Relaxed structures: amorphous Ge36Ga22Te42

A learned potential made each cell by melting and quenching, and DFT then relaxed it at 0 K.

A cell of the glass, with its volume free (22 Ga, 36 Ge and 42 Te atoms), relaxed in r2SCAN+rVV10:
100
Lattice="14.3243 0 0 0 14.3243 0 0 0 14.3243" pbc="T T T"
Te 8.496 0.51 0.06
Ge 0.153 13.973 0.185
Ge 12.872 9.78 0.673
Te 3.34 9.236 0.754
Te 7.365 7.775 0.899
Te 1.07 3.742 1.128
Te 9.996 10.812 1.146
Ga 2.37 13.569 1.159
Ga 6.53 5.177 1.423
Ge 1.842 6.442 1.517
Ga 8.233 12.641 1.609
Ge 12.53 14.236 1.63
Ga 3.583 3.24 1.679
Ga 5.626 9.427 2.037
Te 4.314 0.79 2.093
Te 5.833 11.975 2.136
Ga 9.344 1.631 2.335
Te 12.148 4.521 2.423
Ge 11.75 1.935 2.779
Ge 8.128 3.721 2.763
Ga 14.056 10.226 2.838
Ga 11.199 12.482 2.83
Te 2.04 11.643 3.041
Te 4.418 5.425 3.169
Te 9.906 7.498 3.443
Te 0.079 7.824 3.938
Te 9.063 13.778 3.868
Ge 9.949 4.892 3.98
Te 1.767 1.459 4.518
Te 5.166 8.643 4.535
Te 6.911 2.361 4.811
Ga 12.052 8.43 4.821
Te 12.365 11.13 4.786
Ga 7.813 8.188 5.071
Ga 2.183 13.275 5.099
Ga 5.827 4.69 5.258
Te 11.858 1.542 5.441
Te 4.926 13.187 5.502
Te 8.527 10.614 5.66
Te 0.026 4.819 5.881
Ga 5.942 10.759 5.97
Ga 10.439 3.798 6.19
Ge 0.02 2.225 6.319
Te 7.576 6.109 6.642
Te 3.765 4.034 6.691
Ge 8.395 2.658 7.092
Te 0.728 12.464 7.054
Ge 12.209 5.081 7.367
Te 11.988 7.77 7.415
Te 9.003 0.043 7.475
Te 1.65 8.405 7.739
Ge 4.669 13.946 8.012
Ge 9.351 8.219 8.234
Ge 4.577 6.199 8.327
Ge 4.437 2.078 8.376
Te 5.733 9.518 8.42
Ge 2.742 12.504 8.666
Ge 0.329 2.177 8.848
Ga 6.737 2.776 9.01
Ge 3.203 10.065 9.079
Ga 6.85 13.536 9.093
Te 9.802 10.718 9.28
Ge 13.166 4.138 9.483
Te 2.382 5.111 9.596
Ga 7.279 11.268 9.791
Ga 9.983 0.727 9.856
Ge 2.576 2.465 9.976
Te 11.993 13.29 10.056
Ge 0.621 7.913 10.19
Te 6.116 4.961 10.35
Te 10.164 6.761 10.346
Te 13.168 9.782 10.442
Ge 14.12 0.45 10.524
Te 10.925 3.112 10.628
Ge 1.677 13.172 10.729
Te 7.506 1.046 10.933
Ge 13.905 5.82 11.22
Ge 2.455 9.202 11.304
Ga 8.024 6.245 11.704
Te 3.655 0.11 11.913
Ge 1.667 4.877 12.13
Ga 11.369 8.575 12.12
Ga 9.963 10.561 12.053
Ge 1.363 11.24 12.255
Te 7.28 10.758 12.46
Ge 11.54 12.429 12.589
Ge 6.631 8.145 12.682
Ge 14.207 1.428 12.773
Ge 4.124 8.116 12.825
Ge 2.041 2.597 13.011
Ge 11.964 2.379 13.071
Ge 12.462 6.593 13.071
Te 8.756 4.544 13.635
Te 3.616 12.019 13.607
Ge 3.187 6.022 13.681
Ge 13.724 11.737 13.672
Te 5.015 4.037 13.849
Ge 11.08 0.206 13.896
Ga 11.377 4.601 14.107
Te 0.252 7.841 14.059

A cell of the glass, with its volume free (22 Ga, 36 Ge and 42 Te atoms), relaxed in r2SCAN+rVV10:
100
Lattice="14.2695 0 0 0 14.2695 0 0 0 14.2695" pbc="T T T"
Ga 13.138 9.023 0.002
Ga 8.736 14.15 0.453
Ge 5.809 9.924 0.563
Ge 1.149 8.286 0.752
Te 4.734 7.458 0.91
Ge 11.709 2.803 1.041
Ga 8.047 4.123 1.023
Ge 1.753 10.786 1.031
Ge 11.799 5.358 1.243
Ge 9.376 2.123 1.322
Te 10.957 9.966 1.269
Ga 10.521 12.656 1.26
Ge 12.794 13.641 1.258
Te 1.636 4.437 1.724
Te 6.387 14.054 1.846
Te 9.408 6.223 2.073
Ge 2.233 0.185 2.232
Te 5.69 4.059 2.238
Ge 0.474 12.524 2.17
Ge 13.091 1.419 2.552
Te 7.369 9.849 2.787
Te 3.793 10.837 2.754
Ge 1.099 2.207 2.937
Te 13.106 6.987 2.95
Ge 6.518 6.637 3.027
Ge 6.499 1.91 3.632
Ga 7.481 12.353 3.59
Ga 11.256 10.532 3.836
Ga 1.046 5.703 3.939
Te 9.055 2.15 3.959
Te 10.042 12.875 3.993
Ge 3.582 13.153 3.971
Te 2.307 8.011 4.137
Te 13.868 11.046 4.26
Ge 4.704 7.037 4.671
Ga 0.85 2.238 5.331
Te 12.731 0.984 5.352
Ga 11.997 7.186 5.382
Te 10.056 8.9 5.448
Te 7.952 5.431 5.537
Te 5.799 12.99 5.6
Ge 5.206 1.416 5.741
Te 3.887 4.759 5.696
Ge 0.318 4.507 5.916
Te 11.96 4.611 6.004
Ga 13.883 12.933 6.138
Te 5.689 8.772 6.429
Te 2.282 12.909 6.369
Ga 2.746 1.32 6.459
Te 13.952 8.408 6.727
Ge 2.545 8.699 6.807
Ge 8.81 3.292 6.939
Ge 6.575 2.371 7.548
Ge 7.108 6.813 7.621
Te 9.175 13.108 7.636
Ge 3.115 6.347 7.732
Ge 9.67 7.071 8.004
Ge 1.428 4.638 8.113
Te 13.054 11.999 8.467
Ge 2.698 2.542 8.619
Ga 7.326 0.361 8.713
Ga 12.022 3.927 8.68
Ge 5.204 5.811 8.936
Te 12.691 1.391 8.972
Ge 12.937 7.632 9.066
Ge 4.988 3.367 9.189
Te 9.539 4.639 9.345
Te 2.428 10.515 9.543
Te 6.698 10.747 9.574
Ga 9.262 11.423 9.645
Ge 0.858 12.865 9.8
Te 4.854 13.91 9.83
Ga 1.047 1.212 9.879
Te 13.933 5.217 9.975
Te 10.023 8.776 10.113
Ga 0.415 8.856 10.403
Ge 5.412 7.399 10.794
Ga 7.494 8.637 10.896
Te 8.292 1.545 10.975
Ga 5.671 1.905 10.983
Ga 3.749 9.085 11.454
Ga 6.107 12.386 11.591
Te 10.264 12.449 11.831
Te 13.017 10.335 11.924
Ge 0.345 12.379 12.146
Te 1.801 7.514 12.401
Ge 8.065 13.647 12.438
Te 1.144 1.695 12.745
Te 11.691 1.988 12.749
Te 3.48 4.328 12.732
Te 7.718 5.048 12.802
Ge 4.547 10.95 12.798
Ge 5.332 6.156 12.91
Te 11.789 6.716 13.179
Ge 13.433 0.046 13.259
Te 8.084 9.454 13.347
Ge 2.532 12.169 13.431
Te 4.972 2.035 13.531
Ga 9.183 7.112 13.841
Ga 2.932 0.23 14.077

A cell of the glass, with its volume free (22 Ga, 36 Ge and 42 Te atoms), relaxed in r2SCAN+rVV10:
100
Lattice="14.276 0 0 0 14.276 0 0 0 14.276" pbc="T T T"
Te 14.091 4.992 0.04
Ge 8.596 13.378 0.128
Te 10.4 5.628 0.29
Ga 5.752 7.838 0.251
Ga 12.159 11.438 0.768
Te 11.767 1.603 1.02
Ge 6.575 9.979 1.198
Ga 1.682 6.231 1.533
Ge 0.243 11.818 1.713
Te 1.63 1.702 1.835
Ga 13.68 3.231 1.941
Ge 6.999 14.246 1.897
Te 8.985 9.327 2.009
Ge 6.83 2.438 2.076
Te 6.308 5.91 2.079
Te 4.521 13.346 2.226
Ga 8.894 5.508 2.346
Te 14.022 7.88 2.586
Ga 10.788 12.34 2.718
Te 3.366 9.455 3.016
Ge 0.496 13.903 3.031
Te 9.273 2.893 3.059
Ga 5.553 11.051 3.231
Ga 12.326 14.251 3.22
Ge 4.503 3.175 3.505
Ge 0.772 10.213 3.588
Te 2.773 5.387 3.757
Te 8.468 13.247 3.795
Te 13.071 4.118 4.34
Te 10.016 6.45 4.513
Ge 5.636 7.052 4.509
Te 11.21 10.544 4.787
Ga 13.814 6.771 5.019
Ga 8.729 4.243 5.235
Ga 1.689 14.04 5.194
Ge 7.943 7.824 5.419
Ge 6.56 11.659 5.433
Te 3.215 1.902 5.611
Te 6.073 4.438 5.558
Ga 3.02 9.652 5.63
Ge 11.961 0.48 5.652
Ge 8.607 10.23 5.712
Ge 1.289 4.047 5.951
Ge 1.52 7.796 6.276
Ge 2.25 11.923 6.318
Ge 12.284 12.352 6.47
Ge 9.636 0.737 6.565
Te 6.551 0.51 6.749
Te 14.194 1.265 6.905
Te 5.313 9.266 6.857
Ge 12.328 7.546 6.963
Te 9.644 3.29 7.447
Ge 0.116 11.438 7.435
Te 2.945 6.104 7.667
Ga 6.981 2.866 7.805
Te 7.926 6.708 7.821
Ge 14.213 8.971 7.797
Ge 9.323 10.3 8.047
Te 13.012 5.209 8.093
Ga 10.17 7.961 8.172
Te 3.75 12.979 8.305
Ge 10.988 11.983 8.547
Ga 4.983 10.726 8.971
Te 10.068 0.087 9.19
Ge 7.356 13.997 9.152
Ga 0.929 5.817 9.347
Ge 0.296 0.689 9.573
Te 7.494 11.357 9.637
Te 2.627 2.052 9.678
Ge 0.257 12.378 9.733
Te 6.08 3.182 10.182
Te 0.636 8.394 10.31
Ge 10.586 7.369 10.495
Ge 12.4 11.432 10.543
Te 5.404 6.705 10.564
Ga 2.516 12.27 10.641
Ge 1.949 4.289 10.923
Te 10.245 4.822 10.887
Ge 5.872 0.634 11.042
Te 12.82 2.064 11.114
Ge 12.45 8.963 11.214
Te 3.878 10.084 11.21
Te 8.824 8.747 11.98
Ga 3.858 5.258 12.143
Te 8.21 1.004 12.481
Ga 0.661 3.154 12.541
Ge 6.984 6.905 12.599
Te 11.451 12.667 12.697
Ge 2.856 13.614 12.705
Ga 8.452 4.949 12.814
Ga 13.124 0.414 13.281
Te 6.955 11.589 13.374
Ge 1.22 0.988 13.569
Te 4.615 3.147 13.584
Te 12.637 8.99 13.845
Te 1.499 11.34 13.759
Ge 7.219 3.067 13.932
Te 3.159 7.297 13.883
Ge 4.223 12.046 14.1
Ga 10.123 8.225 14.24

A cell of the glass, with its volume free (22 Ga, 36 Ge and 42 Te atoms), relaxed in r2SCAN+rVV10:
100
Lattice="14.2962 0 0 0 14.2962 0 0 0 14.2962" pbc="T T T"
Ge 8.329 1.303 0.149
Ge 13.217 9.193 0.105
Ga 13.497 4.723 0.241
Ga 6.429 8.639 0.417
Te 11.898 6.916 0.52
Te 1.494 8.351 0.473
Te 4.967 10.83 0.587
Ga 9.827 11.524 0.718
Te 9.817 3.558 0.856
Ga 12.335 2.652 1.086
Ge 12.294 11.435 1.096
Ge 4.849 0.239 1.177
Te 2.518 1.717 1.19
Te 8.975 9.009 1.153
Te 6.154 2.615 1.394
Te 5.732 6.319 1.373
Ge 8.89 13.587 1.754
Te 0.672 5.262 2.582
Te 11.121 0.34 2.763
Te 2.182 11.826 2.896
Ga 12.783 6.717 3.036
Ga 1.338 9.294 2.984
Ge 13.639 3.002 3.168
Ga 9.033 4.4 3.225
Ge 12.575 12.516 3.297
Ga 1.137 1.386 3.439
Ge 7.404 6.27 3.398
Ga 8.281 8.592 3.643
Ga 7.544 13.143 3.795
Te 6.512 10.554 3.937
Te 13.32 9.06 4.036
Ge 0.429 13.41 4.127
Te 5.052 14.009 4.246
Te 3.19 8.124 4.442
Te 8.433 2.247 4.516
Te 10.943 5.66 4.641
Te 3.006 2.942 4.726
Ge 3.762 10.826 4.996
Ga 11.117 11.752 5.132
Ga 12.746 3.85 5.257
Te 10.1 9.316 5.436
Te 5.954 5.641 5.562
Te 9.013 13.13 5.999
Ga 4.826 1.573 6.112
Ge 6.773 3.174 6.266
Te 11.898 1.683 6.425
Ga 1.708 7.152 6.416
Ge 0.113 5.283 6.475
Ge 7.781 10.648 6.467
Ge 0.475 13.15 6.608
Ge 2.111 11.301 6.941
Ge 1.774 3.557 6.969
Ge 7.503 7.407 7.093
Te 12.425 12.281 7.474
Ge 0.97 1.244 7.613
Te 5.161 8.531 8.023
Te 0.748 9.211 8.047
Te 11.588 7.25 8.157
Te 6.19 12.783 8.17
Ge 10.334 2.603 8.292
Ge 8.019 3.512 8.362
Ge 3.21 6.751 8.36
Te 3.489 0.82 8.469
Ga 3.605 12.483 8.532
Ge 13.528 5.568 8.76
Te 3.548 4.23 8.868
Ge 7.968 5.874 9.021
Ge 12.47 9.808 9.089
Te 9.185 9.969 9.147
Ge 12.131 3.705 9.534
Te 9.62 0.522 9.783
Te 13.67 1.448 9.816
Ge 7.148 1.736 10.007
Ge 7.077 11.283 10.079
Ge 1.902 7.807 10.169
Ga 10.016 6.58 10.268
Ga 5.443 9.519 10.486
Te 1.771 11.922 10.552
Ga 6.625 5.581 11.031
Ga 14.26 6.413 10.983
Ge 3.092 9.692 11.254
Ge 9.681 8.794 11.526
Te 11.958 12.385 11.484
Te 13.155 8.869 11.732
Te 11.322 4.769 11.756
Te 7.847 3.403 12.037
Te 7.03 8.102 12.114
Ge 0.383 1.913 12.23
Te 4.351 5.34 12.223
Te 7.739 12.59 12.167
Ge 10.446 0.237 12.417
Te 4.762 0.651 12.37
Te 1.054 4.508 12.589
Ga 9.867 11.086 12.633
Ga 2.295 0.572 13.101
Ga 5.462 3.102 13.147
Ge 1.484 12.547 13.193
Ge 12.66 1.145 13.46
Ge 2.763 10.403 13.597
Ge 13.342 12.959 13.717

A cell of the glass, with its volume free (22 Ga, 36 Ge and 42 Te atoms), relaxed in r2SCAN+rVV10:
100
Lattice="14.2847 0 0 0 14.2847 0 0 0 14.2847" pbc="T T T"
Te 0.098 0.033 0.083
Te 14.028 7.457 0.068
Te 4.089 8.075 0.064
Te 8.127 12.69 0.062
Ge 9.933 0.48 0.319
Ga 12.319 9.574 0.567
Ga 10.486 5.838 0.754
Ge 6.806 6.134 0.86
Te 10 8.495 1.174
Ge 2.988 0.74 1.696
Ge 13.747 2.81 1.656
Te 8.65 4.299 1.65
Ge 1.56 8.754 1.7
Te 5.654 1.174 1.75
Ge 4.184 11.495 1.84
Ga 2.7 4.563 2.22
Ga 6.291 12.838 2.158
Te 12.603 5.422 2.329
Ge 2.276 12.82 2.695
Ga 9.762 1.022 2.75
Te 13.536 10.071 2.827
Ge 13.902 12.774 2.78
Te 5.224 5.099 2.902
Te 7.155 8.977 3.183
Te 1.837 2.388 3.448
Te 10.086 12.659 3.445
Te 1.576 6.627 3.465
Ge 4.684 9.781 3.576
Te 12.008 1.959 3.72
Ge 4.143 7.347 3.828
Ge 7.531 12.518 4.255
Te 8.035 2.152 4.506
Te 3.772 13.2 4.826
Te 8.971 6.058 5.274
Te 11.077 9.443 5.293
Ga 11.406 14.153 5.349
Ge 13.271 5.345 5.452
Ge 7.14 10.422 5.465
Te 13.805 12.979 5.545
Ge 7.562 14.238 5.955
Ge 4.62 10.303 6.133
Ge 11.352 6.929 6.228
Te 1.145 9.119 6.217
Ga 9.366 3.652 6.375
Te 4.744 7.373 6.417
Ga 13.258 10.536 6.427
Te 4.95 3.11 6.598
Te 11.996 3.453 6.942
Ge 9.128 10.258 6.979
Ge 9.679 0.01 7.193
Ga 3.25 14.176 7.211
Ge 5.569 0.606 7.297
Ga 7.164 6.506 7.272
Te 1.185 5.262 7.443
Te 0.993 1.142 7.95
Ge 10.174 12.108 8.289
Ga 1.418 7.708 8.411
Ge 10.922 7.157 8.631
Te 2.351 12.042 8.59
Te 8.524 8.349 8.711
Ge 8.844 3.742 8.762
Te 12.783 11.412 8.83
Te 7.03 11.919 8.876
Ge 8.741 1.361 9.126
Ge 5.174 3.304 9.197
Ga 11.036 4.72 9.316
Ge 6.867 5.073 9.291
Ga 0.875 3.464 9.404
Ge 6.332 1.093 9.534
Te 3.853 8.23 9.739
Ga 11.737 9.182 9.819
Ge 1.029 13.828 10.23
Te 13.892 7.658 10.384
Ge 3.061 3.255 10.466
Ge 12.783 3.344 10.531
Ga 3.505 10.775 10.499
Ge 9.135 12.11 10.504
Te 12.204 0.63 10.64
Ga 9.564 0.256 11.056
Ge 2.924 0.949 11.381
Ge 5.243 0.12 11.579
Ga 7.326 5.919 11.565
Ge 10.358 10.191 11.588
Te 5.534 11.684 11.883
Ge 3.096 7.212 12.111
Ga 3.509 4.797 12.244
Te 6.789 8.38 12.215
Te 9.999 6.025 12.304
Ge 1.045 8.476 12.354
Te 1.626 11.03 12.458
Te 8.7 2.082 12.9
Ga 9.249 8.514 12.903
Te 12.113 11.451 13.072
Te 12.392 3.469 13.199
Te 5.878 4.329 13.242
Ga 12.145 0.858 13.307
Ga 6.62 0.55 13.561
Ge 2.195 1.475 13.729
Ga 3.924 10.697 13.867
Te 1.667 4.107 14.082

A cell of the glass, with its volume free (22 Ga, 36 Ge and 42 Te atoms), relaxed in r2SCAN+rVV10:
100
Lattice="14.3004 0 0 0 14.3004 0 0 0 14.3004" pbc="T T T"
Te 1.74 9.645 0.035
Ge 14.2 2.566 0.144
Te 3.963 2.835 0.072
Ge 11.632 11.461 0.644
Ga 7.752 2.194 0.67
Ga 0.576 4.862 0.662
Ge 8.904 5.672 0.717
Ge 13.138 9.25 0.728
Ge 0.661 13.17 1.212
Ge 10.22 2.028 1.394
Te 12.75 6.096 1.492
Te 7.672 12.581 1.628
Ga 10.734 4.401 1.899
Te 2.664 5.787 2.083
Te 0.065 1.149 2.439
Te 7.111 6.359 2.454
Ge 10.55 8.59 2.671
Ga 2.114 9.542 2.664
Ga 10.835 12.213 2.898
Te 4.01 14.273 2.872
Te 6.82 2.572 3.084
Te 4.837 9.705 3.146
Ge 0.955 11.657 3.092
Ga 5.566 12.246 3.26
Ge 1.003 7.473 3.531
Ga 7.813 0.266 3.595
Te 10.461 0.522 3.665
Te 9.193 10.46 4.013
Ge 13.001 11.595 4.005
Ge 9.066 7.035 4.086
Ge 2.245 13.174 4.438
Te 10.323 4.636 4.536
Te 12.742 9.113 4.758
Ga 1.072 0.935 4.986
Ge 12.978 5.396 4.972
Te 2.579 3.075 5.256
Te 5.597 5.964 5.546
Te 6.916 12.865 5.598
Ga 4.25 9.56 5.757
Te 2.431 7.619 5.887
Ge 3.228 11.808 6.197
Ge 13.265 12.579 6.227
Ga 7.859 7.098 6.295
Te 13.264 0.837 6.479
Ga 0.388 9.116 6.585
Ga 11.984 6.705 6.878
Ga 3.967 1.55 6.997
Te 6.208 2.864 7.12
Ge 4.741 13.503 7.082
Te 6.559 9.401 7.202
Te 10.946 11.977 7.368
Ga 1.375 3.798 7.566
Te 13.113 4.157 7.551
Te 1.022 11.477 7.688
Te 9.868 2.043 7.893
Ge 9.714 6.396 7.92
Ga 5.093 5.169 7.955
Ge 7.455 0.908 8.45
Te 13.429 8.131 8.68
Te 1.858 1.424 8.765
Te 2.777 5.397 9.027
Ga 11.565 9.997 9.039
Ga 9.67 4.355 9.395
Ge 10.454 14.11 9.4
Ge 5.078 12.886 9.476
Te 9.564 8.389 9.722
Ge 5.798 8.75 9.735
Te 3.159 8.897 9.723
Te 6.662 6.142 9.901
Te 7.586 12.2 10.039
Te 12.692 0.924 10.445
Ga 3.726 11.182 10.73
Te 6.951 1.905 10.92
Ge 4.793 0.427 11.08
Ge 2.902 1.999 11.116
Ge 12.072 11.018 11.201
Te 1.699 12.79 11.461
Te 11.789 5.076 11.622
Ge 7.209 9.952 11.641
Ge 9.55 3.595 11.719
Ga 13.379 12.982 11.789
Ga 10.853 7.481 12.008
Ga 8.567 13.965 12.03
Ge 10.591 1.338 12.148
Ge 3.61 4.155 12.085
Ge 5.817 5.297 12.298
Te 13.127 8.843 12.31
Te 1.427 5.686 12.476
Te 9.995 11.446 12.799
Te 5.035 10.983 13.044
Ge 1.885 1.582 13.347
Ge 4.925 13.633 13.288
Ge 7.82 4.157 13.447
Te 5.347 7.545 13.51
Ge 2.502 13.592 13.915
Te 9.282 8.056 14.026
Ge 7.126 0.015 14.063
Ga 2.82 7.254 14.142
Ge 12.956 13.331 14.139
Ge 12.015 1.298 14.204
